Relaxed structures from a DFT study of an O vacancy near the interface of Al2O3 on Al0.25Ga0.75N(0001)

They can include metastable forms and reference structures, such as a clean host or a free molecule. Learned potentials proposed many of the starting structures, and made any amorphous part.

A periodic cell (Al71Ga56H4N75O78, charge +1, net moment 1 μB), relaxed in HSE06:
284
Lattice="11.4785 0 0 -0.4415 11.47 0 -0.3357 -0.4538 23.5157" pbc="T T T"
N 3.502 0.893 0.035
N 5.585 3.185 0.047
N 2.533 3.998 0.131
N 10.96 4.79 0.148
N 7.854 5.5 0.075
N 0.82 10.122 0.134
N 0.361 1.689 0.222
N 8.728 2.398 0.165
N 4.716 6.295 0.215
N 6.926 8.591 0.175
N 3.94 9.33 0.24
N 6.54 0.164 0.317
N 1.739 7.086 0.291
N 10.059 7.854 0.293
N 9.131 10.92 0.329
Al 5.185 1.465 0.741
Ga 2.187 2.183 0.747
Ga 7.356 3.723 0.702
Ga 10.477 3.004 0.777
Ga 4.325 4.468 0.777
Ga 1.233 5.258 0.826
Ga 9.581 6.015 0.812
Ga 6.543 6.767 0.786
Ga 2.593 10.638 0.799
Ga 10.955 11.358 0.85
Al 8.288 0.713 0.883
Al 3.49 7.577 0.855
Ga 0.361 8.357 0.868
Ga 8.676 9.088 0.888
Al 5.666 9.833 0.851
N 5.173 1.398 2.679
N 2.154 2.171 2.716
N 10.514 2.972 2.722
N 7.399 3.729 2.694
N 4.315 4.492 2.732
N 6.523 6.801 2.737
N 3.398 7.565 2.739
N 5.659 9.89 2.739
N 2.56 10.673 2.745
N 8.242 0.681 2.76
N 1.242 5.305 2.771
N 9.614 6.022 2.764
N 0.393 8.311 2.803
N 8.727 9.09 2.807
N 10.947 11.378 2.778
Al 6.502 0.182 3.338
Ga 5.639 3.198 3.327
Al 3.447 0.938 3.353
Ga 0.366 1.705 3.374
Ga 8.732 2.475 3.359
Ga 2.551 3.979 3.357
Ga 10.948 4.752 3.386
Ga 7.833 5.507 3.359
Ga 4.752 6.286 3.356
Al 1.683 7.048 3.383
Ga 10.068 7.811 3.39
Ga 6.954 8.582 3.401
Ga 3.874 9.365 3.359
Ga 0.812 10.119 3.409
Ga 9.159 10.888 3.399
N 6.519 0.178 5.239
N 3.405 0.901 5.266
N 0.313 1.726 5.326
N 8.78 2.477 5.316
N 5.642 3.216 5.283
N 2.543 3.978 5.306
N 10.925 4.709 5.345
N 7.809 5.547 5.312
N 4.791 6.315 5.313
N 1.664 7.037 5.28
N 10.034 7.842 5.338
N 3.84 9.386 5.306
N 9.17 10.84 5.349
N 6.987 8.565 5.352
N 0.825 10.128 5.351
Ga 8.282 0.681 5.922
Ga 5.178 1.431 5.902
Al 10.501 2.96 5.948
Ga 7.413 3.735 5.914
Ga 4.318 4.508 5.895
Ga 9.602 6.028 5.919
Al 6.527 6.809 5.905
Ga 3.427 7.582 5.92
Ga 0.348 8.329 5.938
Al 8.731 9.088 5.93
Ga 5.631 9.87 5.913
Al 2.552 10.633 5.927
Ga 11.388 -0.08 5.962
Ga 2.098 2.196 5.953
Ga 1.221 5.255 5.952
N 4.265 4.496 7.838
N 6.525 6.811 7.793
N 8.747 9.104 7.826
N 2.566 10.607 7.827
N -0.058 -0.049 7.92
N 8.28 0.709 7.88
N 5.162 1.447 7.854
N 2.059 2.23 7.933
N 10.495 2.906 7.859
N 7.433 3.702 7.867
N 1.247 5.226 7.929
N 9.614 6.014 7.861
N 3.425 7.621 7.874
N 0.349 8.316 7.888
N 5.58 9.878 7.86
Ga 5.624 3.237 8.437
Ga 7.832 5.526 8.449
Ga 4.752 6.3 8.412
Ga 6.954 8.621 8.429
Ga 6.5 0.19 8.498
Ga 3.399 0.92 8.502
Al 0.328 1.692 8.536
Al 8.743 2.452 8.453
Al 2.567 3.975 8.484
Ga 10.905 4.72 8.495
Ga 1.673 7.049 8.511
Ga 10.055 7.799 8.488
Al 3.853 9.376 8.467
Ga 0.808 10.096 8.53
Ga 9.191 10.893 8.488
N 8.768 2.474 10.338
N 4.757 6.279 10.334
N 5.599 3.273 10.377
N 2.639 3.986 10.405
N 7.796 5.542 10.396
N 10.056 7.771 10.436
N 6.929 8.701 10.366
N 3.846 9.408 10.367
N 9.21 10.896 10.436
N 6.462 0.201 10.462
N 3.374 0.886 10.475
N 0.303 1.687 10.494
N 10.863 4.699 10.469
N 1.68 7.017 10.495
N 0.846 10.045 10.499
Ga 7.401 3.723 10.905
Ga 1.213 5.193 10.915
Ga 6.491 6.87 10.94
Ga 5.131 1.509 11.014
Ga 2.094 2.22 11.036
Al 10.447 2.933 11.028
Al 4.377 4.563 10.983
Ga 3.482 7.593 10.971
Ga 8.74 9.118 10.963
Al 5.584 9.907 10.988
Ga 8.277 0.692 11.052
Ga 9.527 6.021 11.115
Ga 0.332 8.257 11.133
Al 2.55 10.598 11.104
Ga -0.064 -0.179 11.162
H 8.314 0.734 12.594
O 7.351 3.399 12.749
O 6.558 7.357 12.71
O 5.301 9.905 12.73
O 4.774 2.006 12.842
O 4.716 4.755 12.755
O 1.059 4.954 12.761
O 3.835 7.467 12.783
O 9.043 8.992 12.793
O 10.409 2.955 12.866
O 8.967 6.148 12.941
O 2.574 10.787 12.905
O 1.919 2.386 12.981
O 0.212 7.881 13.043
O -0.253 10.735 12.98
Al 8.11 7.694 13.51
Al 0.553 3.432 13.624
Al 5.701 3.389 13.61
Al 5.277 8.291 13.684
Al 8.76 2.856 13.752
Al 3.965 6.027 13.805
Al 0.809 6.373 13.796
Al 4.146 10.738 13.845
Al 10.555 9.222 13.89
Al 3.373 2.124 13.974
Al 1.14 11.146 14.175
O 8.705 1.299 14.639
O -0.421 5.562 14.737
Al 9.283 5.725 14.658
O 2.38 6.149 14.672
O 6.925 8.575 14.741
O 5.552 0.396 14.825
O 4.173 3.5 14.843
O 5.089 6.766 14.908
O 9.492 7.62 14.928
O 4.209 9.3 14.872
O 3.118 0.658 14.989
O 0.452 0.832 15.021
O 9.056 3.999 15.04
O 6.721 2.921 15.068
O 0.711 9.656 15.133
O 9.46 10.194 15.096
Al 10.183 0.444 15.233
Al 7.048 1.098 15.438
O 0.768 3.388 15.373
O 7.541 5.872 15.53
Al 7.961 9.577 15.802
Al 6.477 7.242 15.992
Al 7.509 4.15 16.165
Al 4.522 0.736 16.362
Al -0.166 4.769 16.355
O 7.264 11.036 16.4
Al 0.549 1.943 16.536
Al 2.344 6.301 16.454
Al 4.381 3.839 16.583
Al 3.996 9.013 16.561
Al 9.542 7.516 16.735
O 2.476 8.073 16.742
O 10.345 1.228 16.779
Al 0.954 9.079 16.765
O 6.151 1.344 17.041
O 0.773 6.048 17.03
O 7.943 8.224 16.977
O 3.822 2.252 17.126
O 9.708 5.799 17.051
O 5.96 4.408 17.225
O 5.282 7.935 17.222
O 3.314 5.091 17.293
O 10.742 8.7 17.29
O 3.95 10.646 17.31
O -0.24 3.397 17.542
O 8.497 3.632 17.621
Al 7.158 0.289 17.932
Al 9.63 2.33 17.926
O 1.51 1.347 17.982
O 1.506 9.8 18.35
O 8.498 1.082 18.646
Al 9.041 5.075 18.581
Al 3.268 2.236 18.801
Al 10.346 9.308 18.94
Al 5.89 4.536 19.049
Al 5.055 7.588 18.953
Al 1.556 -0.056 19.095
O 5.919 10.693 19.093
O 2.104 3.582 19.209
O 8.723 10.019 19.214
Al 4.096 10.567 19.226
O -0.603 10.975 19.201
Al 0.284 3.348 19.326
Al 2.989 5.175 19.261
O 4.683 5.915 19.305
O 3.718 8.735 19.27
O 1.786 6.528 19.433
O 3.392 0.52 19.452
O 10.543 2.072 19.481
O 4.767 3.21 19.523
O 10.639 4.854 19.476
Al 1.915 8.355 19.505
Al 9.846 0.405 19.589
O 7.535 5.058 19.587
Al -0.042 6.468 19.727
Al 7.142 9.592 19.716
O 6.491 8.015 19.805
O 0.054 8.269 19.773
O 1.583 -0.29 21.048
O 6.719 2.017 21.219
O 0.552 3.528 21.212
O 3.082 4.998 21.187
O 3.969 10.53 21.188
O 9.296 0.527 21.304
O 1.971 8.641 21.32
O 3.42 2.197 21.435
Al 5.23 2.866 21.447
O 5.803 4.683 21.437
O 8.952 3.761 21.49
Al 7.6 5.036 21.546
O 10.874 6.246 21.472
O 7.298 9.646 21.484
Al 3.194 0.388 21.581
O 8.045 6.836 21.588
O 4.805 7.561 21.587
O 10.126 9.224 21.613
Al 8.329 2.037 21.791
Al 2.246 3.541 21.767
Al 10.607 4.439 21.773
Al 6.635 7.983 21.751
Al 0.501 9.632 21.757
Al 4.477 5.81 21.869
Al 3.634 8.916 21.886
Al 9.678 7.453 21.97
Al 8.79 10.387 22.029
H 0.017 1.21 22.719
H 6.23 -0.301 22.809
H 1.358 6.645 22.789

A periodic cell (Al71Ga56H4N75O78), relaxed in HSE06:
284
Lattice="11.4785 0 0 -0.4415 11.47 0 -0.3357 -0.4538 23.5157" pbc="T T T"
N 3.487 0.888 0.022
N 5.57 3.18 0.054
N 2.526 4.001 0.125
N 10.945 4.795 0.111
N 7.833 5.494 0.078
N 0.801 10.095 0.073
N 0.352 1.685 0.209
N 8.716 2.4 0.167
N 4.703 6.293 0.213
N 6.914 8.596 0.192
N 6.529 0.166 0.328
N 1.729 7.084 0.286
N 10.033 7.847 0.314
N 3.944 9.332 0.261
N 9.107 10.926 0.34
Al 5.168 1.46 0.736
Ga 2.178 2.182 0.728
Ga 7.341 3.72 0.697
Ga 10.471 3.011 0.754
Ga 4.314 4.466 0.774
Ga 1.213 5.257 0.803
Ga 9.567 6.004 0.801
Ga 6.532 6.766 0.784
Ga 0.345 8.353 0.849
Ga 2.563 10.626 0.766
Ga 10.951 11.342 0.812
Al 8.276 0.72 0.892
Al 3.479 7.577 0.853
Ga 8.663 9.092 0.897
Al 5.66 9.838 0.868
N 5.163 1.395 2.68
N 2.147 2.171 2.705
N 10.509 2.972 2.71
N 7.39 3.727 2.696
N 4.308 4.492 2.733
N 6.515 6.801 2.741
N 3.391 7.563 2.74
N 2.545 10.67 2.727
N 8.234 0.684 2.769
N 1.232 5.304 2.759
N 9.605 6.015 2.761
N 0.385 8.309 2.794
N 8.718 9.091 2.817
N 5.653 9.892 2.754
N 10.942 11.373 2.756
Al 6.495 0.184 3.343
Al 3.435 0.933 3.34
Ga 5.63 3.195 3.323
Ga 2.541 3.978 3.345
Ga 0.358 1.7 3.355
Ga 8.729 2.478 3.356
Ga 10.942 4.749 3.379
Ga 7.826 5.505 3.356
Ga 4.745 6.285 3.354
Al 1.673 7.046 3.374
Ga 10.061 7.806 3.381
Ga 6.947 8.58 3.406
Ga 3.861 9.368 3.35
Ga 0.802 10.116 3.398
Ga 9.157 10.889 3.393
N 6.517 0.179 5.245
N 3.4 0.898 5.258
N 0.308 1.722 5.315
N 8.779 2.477 5.316
N 5.64 3.215 5.283
N 2.539 3.977 5.3
N 10.923 4.707 5.341
N 7.807 5.545 5.313
N 4.79 6.315 5.313
N 1.66 7.036 5.275
N 10.031 7.838 5.335
N 3.835 9.388 5.302
N 0.821 10.127 5.345
N 9.169 10.839 5.348
N 6.985 8.563 5.358
Ga 8.282 0.681 5.923
Ga 5.171 1.43 5.901
Ga 2.092 2.193 5.945
Al 10.501 2.959 5.945
Ga 7.411 3.734 5.915
Ga 4.315 4.507 5.89
Ga 1.218 5.254 5.948
Ga 9.601 6.026 5.92
Al 6.527 6.807 5.908
Ga 3.425 7.582 5.914
Ga 0.344 8.328 5.935
Al 8.731 9.086 5.93
Ga 5.628 9.869 5.913
Al 2.547 10.632 5.924
Ga 11.386 -0.08 5.961
N 4.269 4.496 7.833
N 6.532 6.808 7.797
N 8.752 9.1 7.828
N 2.566 10.608 7.826
N -0.058 -0.05 7.921
N 8.284 0.706 7.884
N 5.158 1.445 7.854
N 2.057 2.228 7.924
N 10.498 2.906 7.858
N 7.436 3.701 7.869
N 1.25 5.227 7.926
N 9.617 6.013 7.863
N 3.432 7.623 7.869
N 0.348 8.316 7.886
N 5.585 9.877 7.862
Ga 5.626 3.236 8.436
Ga 4.757 6.299 8.411
Ga 6.961 8.619 8.436
Ga 6.501 0.193 8.499
Ga 3.394 0.922 8.508
Al 0.33 1.69 8.541
Al 8.748 2.45 8.456
Al 2.571 3.971 8.477
Ga 10.907 4.719 8.501
Ga 7.839 5.524 8.463
Ga 1.679 7.053 8.505
Ga 10.057 7.795 8.501
Al 3.856 9.38 8.467
Ga 0.809 10.095 8.534
Ga 9.194 10.887 8.498
N 8.777 2.473 10.34
N 4.77 6.279 10.333
N 5.604 3.27 10.373
N 2.653 3.981 10.39
N 7.809 5.538 10.413
N 6.941 8.7 10.372
N 3.856 9.416 10.365
N 9.217 10.885 10.447
N 6.463 0.207 10.462
N 3.367 0.891 10.479
N 0.304 1.683 10.494
N 10.876 4.699 10.473
N 1.696 7.028 10.481
N 10.063 7.761 10.45
N 0.852 10.043 10.502
Ga 7.405 3.716 10.913
Ga 1.234 5.2 10.89
Ga 5.124 1.513 11.022
Al 10.458 2.933 11.039
Al 4.385 4.561 10.981
Ga 6.505 6.869 10.956
Ga 3.498 7.599 10.967
Ga 8.75 9.109 10.997
Al 5.596 9.91 10.986
Ga 8.284 0.691 11.052
Ga 2.086 2.231 11.064
Ga 0.342 8.253 11.143
Al 2.555 10.601 11.11
Ga -0.056 -0.183 11.18
Ga 9.538 6.011 11.158
H 8.325 0.726 12.593
O 7.338 3.365 12.747
O 4.744 4.758 12.747
O 1.149 4.986 12.719
O 6.608 7.356 12.722
O 5.338 9.911 12.728
O 4.741 2.015 12.843
O 3.893 7.484 12.768
O 9.081 8.961 12.822
O 10.405 2.971 12.867
O 2.595 10.782 12.908
O 1.88 2.425 12.989
O 8.999 6.114 12.993
O 0.239 7.869 13.048
O -0.234 10.727 12.991
Al 5.693 3.376 13.622
Al 8.164 7.653 13.551
Al 8.757 2.839 13.746
Al 0.511 3.557 13.664
Al 5.331 8.298 13.692
Al 4.008 6.042 13.785
Al 0.837 6.365 13.79
Al 4.17 10.737 13.835
Al 10.591 9.197 13.937
Al 3.329 2.154 13.98
Al 1.149 11.146 14.192
O 8.702 1.272 14.627
O -0.376 5.342 14.588
O 2.425 6.166 14.628
O 5.556 0.399 14.818
O 4.157 3.519 14.841
Al 9.326 5.69 14.76
O 6.983 8.557 14.76
O 5.116 6.777 14.909
O 4.261 9.308 14.868
O 3.114 0.677 14.99
O 9.024 3.951 15.048
O 9.602 7.582 14.981
O 0.456 0.794 15.068
O 6.7 2.904 15.077
O 0.745 9.637 15.126
O 9.491 10.186 15.12
Al 10.184 0.441 15.259
Al 7.056 1.08 15.438
O 0.846 3.352 15.399
O 7.536 5.849 15.533
Al 8.017 9.543 15.845
Al 6.517 7.231 16.006
Al 7.499 4.132 16.177
Al -0.111 4.747 16.326
Al 4.527 0.752 16.357
Al 2.376 6.353 16.398
O 7.28 11.008 16.41
Al 0.562 1.934 16.558
Al 4.349 3.857 16.583
Al 4.044 9.032 16.558
O 2.534 8.101 16.719
O 10.327 1.286 16.775
O 0.746 6.173 16.797
Al 0.996 9.082 16.771
O 9.755 5.694 16.87
Al 9.651 7.466 16.861
O 6.163 1.332 17.036
O 8.007 8.172 16.989
O 3.824 2.262 17.134
O 5.928 4.414 17.224
O 5.322 7.944 17.223
O 3.263 5.111 17.278
O 10.803 8.749 17.321
O 3.964 10.66 17.302
O -0.199 3.424 17.558
O 8.487 3.677 17.653
Al 7.17 0.282 17.934
Al 9.62 2.373 17.948
O 1.52 1.34 18.003
O 1.554 9.799 18.353
O 8.493 1.103 18.646
Al 9.063 5.177 18.571
Al 3.267 2.238 18.814
Al 5.062 7.583 18.947
Al 5.869 4.539 19.048
Al 10.312 9.271 18.98
Al 1.539 -0.079 19.099
O 5.911 10.699 19.091
O 2.106 3.599 19.215
Al 2.903 5.237 19.247
O 8.694 10.037 19.226
Al 4.091 10.567 19.221
O -0.625 10.966 19.174
Al 0.282 3.356 19.344
O 4.635 5.919 19.295
O 1.656 6.572 19.341
O 3.735 8.732 19.26
O 3.4 0.523 19.467
O 10.551 2.067 19.48
O 4.783 3.185 19.533
O 10.614 4.812 19.538
Al 1.935 8.363 19.536
Al 9.84 0.405 19.582
O 7.508 5.083 19.583
Al -0.264 6.598 19.67
Al 7.12 9.598 19.73
O 6.487 8.014 19.811
O 0.114 8.468 19.977
O 1.588 -0.346 21.02
O 6.7 1.996 21.237
O 0.544 3.511 21.224
O 3.029 5.046 21.176
O 3.98 10.529 21.194
O 9.279 0.533 21.303
O 3.399 2.201 21.432
Al 5.215 2.854 21.427
O 5.771 4.676 21.436
O 2.048 8.582 21.354
O 8.918 3.761 21.491
Al 7.572 5.035 21.526
O 10.823 6.288 21.467
O 7.235 9.668 21.5
Al 3.18 0.374 21.557
O 7.998 6.832 21.613
O 4.813 7.555 21.601
O 10.019 9.212 21.644
Al 0.474 9.521 21.64
Al 10.585 4.465 21.695
Al 8.315 2.04 21.79
Al 2.234 3.556 21.756
Al 6.615 7.988 21.762
Al 4.452 5.812 21.862
Al 3.665 8.922 21.91
Al 9.618 7.46 21.992
Al 8.739 10.398 22.037
H 0.01 1.211 22.705
H 6.223 -0.306 22.82
H 1.36 6.653 22.783
